Relaxed structures from a DFT study of these cases:
- Cu (Fm-3m)
- pseudomorphic Cu on Au(100)

They can include metastable forms and reference structures, such as a clean host or a free molecule. Learned potentials proposed many of the starting structures, and made any amorphous part.

Whole layers (Au9Cu), relaxed in r2SCAN+rVV10 with the first 2 atoms held:
10
Lattice="2.8996 0 0 0 2.8996 0 0 0 38.4" pbc="T T F"
Au 0 0 2
Au 1.45 1.45 4.05
Au 0 0 6.103
Au 1.45 1.45 8.161
Au 0 0 10.216
Au 1.45 1.45 12.274
Au 0 0 14.329
Au 1.45 1.45 16.386
Au 0 0 18.48
Cu 1.45 1.45 20.07

Whole layers (Au9Cu), relaxed in PBEsol with the first 2 atoms held:
10
Lattice="2.8872 0 0 0 2.8872 0 0 0 38.236" pbc="T T F"
Au 0 0 1.991
Au 1.444 1.444 4.033
Au 0 0 6.072
Au 1.444 1.444 8.117
Au 0 0 10.16
Au 1.444 1.444 12.206
Au 0 0 14.25
Au 1.444 1.444 16.295
Au 0 0 18.371
Cu 1.444 1.444 19.97

Whole layers (Au9Cu), relaxed in rev-vdW-DF2 with the first 2 atoms held:
10
Lattice="2.9225 0 0 0 2.9225 0 0 0 38.7026" pbc="T T F"
Au 0 0 2.016
Au 1.461 1.461 4.082
Au 0 0 6.147
Au 1.461 1.461 8.218
Au 0 0 10.287
Au 1.461 1.461 12.359
Au 0 0 14.428
Au 1.461 1.461 16.499
Au 0 0 18.603
Cu 1.461 1.461 20.227

Whole layers (Au9Cu), relaxed in RPBE with the first 2 atoms held:
10
Lattice="2.9686 0 0 0 2.9686 0 0 0 39.3132" pbc="T T F"
Au 0 0 2.048
Au 1.484 1.484 4.147
Au 0 0 6.243
Au 1.484 1.484 8.348
Au 0 0 10.45
Au 1.484 1.484 12.554
Au 0 0 14.656
Au 1.484 1.484 16.759
Au 0 0 18.901
Cu 1.484 1.484 20.538

Whole layers (Au9Cu2), relaxed in r2SCAN+rVV10 with the first 2 atoms held:
11
Lattice="2.8996 0 0 0 2.8996 0 0 0 38.4" pbc="T T F"
Au 0 0 2
Au 1.45 1.45 4.05
Au 0 0 6.1
Au 1.45 1.45 8.152
Au 0 0 10.205
Au 1.45 1.45 12.259
Au 0 0 14.31
Au 1.45 1.45 16.363
Au 0 0 18.433
Cu 1.45 1.45 20.147
Cu 0 0 21.444

Whole layers (Au9Cu2), relaxed in PBEsol with the first 2 atoms held:
11
Lattice="2.8872 0 0 0 2.8872 0 0 0 38.236" pbc="T T F"
Au 0 0 1.991
Au 1.444 1.444 4.033
Au 0 0 6.072
Au 1.444 1.444 8.115
Au 0 0 10.159
Au 1.444 1.444 12.204
Au 0 0 14.246
Au 1.444 1.444 16.29
Au 0 0 18.346
Cu 1.444 1.444 20.061
Cu 0 0 21.372

Whole layers (Au9Cu2), relaxed in rev-vdW-DF2 with the first 2 atoms held:
11
Lattice="2.9225 0 0 0 2.9225 0 0 0 38.7026" pbc="T T F"
Au 0 0 2.016
Au 1.461 1.461 4.082
Au 0 0 6.148
Au 1.461 1.461 8.217
Au 0 0 10.287
Au 1.461 1.461 12.357
Au 0 0 14.425
Au 1.461 1.461 16.494
Au 0 0 18.577
Cu 1.461 1.461 20.316
Cu 0 0 21.649

Whole layers (Au9Cu2), relaxed in RPBE with the first 2 atoms held:
11
Lattice="2.9686 0 0 0 2.9686 0 0 0 39.3132" pbc="T T F"
Au 0 0 2.048
Au 1.484 1.484 4.147
Au 0 0 6.244
Au 1.484 1.484 8.347
Au 0 0 10.45
Au 1.484 1.484 12.552
Au 0 0 14.653
Au 1.484 1.484 16.755
Au 0 0 18.874
Cu 1.484 1.484 20.643
Cu 0 0 22.011

Whole layers (Au9Cu3), relaxed in r2SCAN+rVV10 with the first 2 atoms held:
12
Lattice="2.8996 0 0 0 2.8996 0 0 0 38.4" pbc="T T F"
Au 0 0 2
Au 1.45 1.45 4.05
Au 2.899 2.899 6.099
Au 1.449 1.449 8.153
Au 2.898 2.898 10.205
Au 1.448 1.448 12.261
Au 2.897 2.897 14.312
Au 1.447 1.447 16.367
Au 2.896 2.896 18.447
Cu 1.446 1.446 20.109
Cu 2.896 2.896 21.485
Cu 1.446 1.446 22.772

Whole layers (Au9Cu3), relaxed in PBEsol with the first 2 atoms held:
12
Lattice="2.8872 0 0 0 2.8872 0 0 0 38.236" pbc="T T F"
Au 0 0 1.991
Au 1.444 1.444 4.033
Au 0.001 0.001 6.07
Au 1.445 1.445 8.113
Au 0.002 0.002 10.155
Au 1.446 1.446 12.2
Au 0.002 0.002 14.241
Au 1.446 1.446 16.285
Au 0.003 0.003 18.348
Cu 1.446 1.446 20.017
Cu 0.002 0.002 21.403
Cu 1.446 1.446 22.703

Whole layers (Au9Cu3), relaxed in rev-vdW-DF2 with the first 2 atoms held:
12
Lattice="2.9225 0 0 0 2.9225 0 0 0 38.7026" pbc="T T F"
Au 0 0 2.016
Au 1.461 1.461 4.082
Au 0 0 6.145
Au 1.462 1.462 8.213
Au 0.001 0.001 10.281
Au 1.463 1.463 12.351
Au 0.002 0.002 14.418
Au 1.464 1.464 16.488
Au 0.002 0.002 18.58
Cu 1.464 1.464 20.27
Cu 0.003 0.003 21.679
Cu 1.464 1.464 23.003

Whole layers (Au9Cu3), relaxed in RPBE with the first 2 atoms held:
12
Lattice="2.9686 0 0 0 2.9686 0 0 0 39.3132" pbc="T T F"
Au 0 0 2.048
Au 1.484 1.484 4.147
Au 0.001 0.001 6.242
Au 1.486 1.486 8.346
Au 0.003 0.003 10.447
Au 1.488 1.488 12.552
Au 0.005 0.005 14.653
Au 1.49 1.49 16.757
Au 0.006 0.006 18.887
Cu 1.49 1.49 20.603
Cu 0.006 0.006 22.047
Cu 1.491 1.491 23.395

Whole layers (Au9Cu), relaxed in r2SCAN+rVV10 with the first 2 atoms held:
10
Lattice="2.8996 0 0 0 2.8996 0 0 0 38.4" pbc="T T F"
Au 0 0 2
Au 1.45 1.45 4.05
Au 0 0 6.099
Au 1.45 1.45 8.153
Au 0 0 10.204
Au 1.45 1.45 12.258
Au 0 0 14.308
Au 1.45 1.45 16.383
Cu 0 0 18.101
Au 1.45 1.45 19.76

Whole layers (Au9Cu), relaxed in PBEsol with the first 2 atoms held:
10
Lattice="2.8872 0 0 0 2.8872 0 0 0 38.236" pbc="T T F"
Au 0 0 1.991
Au 1.444 1.444 4.033
Au 0 0 6.073
Au 1.444 1.444 8.119
Au 0 0 10.163
Au 1.444 1.444 12.209
Au 0 0 14.252
Au 1.444 1.444 16.314
Cu 0 0 18.036
Au 1.444 1.444 19.696

Whole layers (Au9Cu), relaxed in rev-vdW-DF2 with the first 2 atoms held:
10
Lattice="2.9225 0 0 0 2.9225 0 0 0 38.7026" pbc="T T F"
Au 0 0 2.016
Au 1.461 1.461 4.082
Au 0 0 6.148
Au 1.461 1.461 8.219
Au 0 0 10.288
Au 1.461 1.461 12.359
Au 0 0 14.427
Au 1.461 1.461 16.517
Cu 0 0 18.257
Au 1.461 1.461 19.943

Whole layers (Au9Cu), relaxed in RPBE with the first 2 atoms held:
10
Lattice="2.9686 0 0 0 2.9686 0 0 0 39.3132" pbc="T T F"
Au 0 0 2.048
Au 1.484 1.484 4.147
Au 0 0 6.244
Au 1.484 1.484 8.349
Au 0 0 10.451
Au 1.484 1.484 12.555
Au 0 0 14.654
Au 1.484 1.484 16.778
Cu 0 0 18.553
Au 1.484 1.484 20.267
